Relaxed structures from a DFT study of gaseous CoOBr2; name: dibromooxocobalt

They can include metastable forms and fragments. An ion may have rearranged or come apart. Learned potentials proposed many of the starting structures.

The neutral form of CoOBr2 (2 Br, 1 Co and 1 O atoms, quartet), relaxed in ωB97X-D3(BJ):
4
pbc="F F F"
Co 0.016 -0.02 0.05
O -0.438 0.553 -1.333
Br -1.711 0.111 1.434
Br 2.133 -0.644 -0.152

The cation of CoOBr2 (2 Br, 1 Co and 1 O atoms, charge +1, quintet), relaxed in ωB97X-D3(BJ):
4
pbc="F F F"
Co 0.619 -0.496 -0.148
O -0.056 1.24 0.241
Br -1.616 1.849 0.519
Br 1.053 -2.593 -0.612

The anion of CoOBr2 (2 Br, 1 Co and 1 O atoms, charge -1, quintet), relaxed in ωB97X-D3(BJ):
4
pbc="F F F"
Co -0.057 0.093 -0.175
O -0.493 0.868 -1.555
Br -1.571 -0.152 1.635
Br 2.121 -0.808 0.095
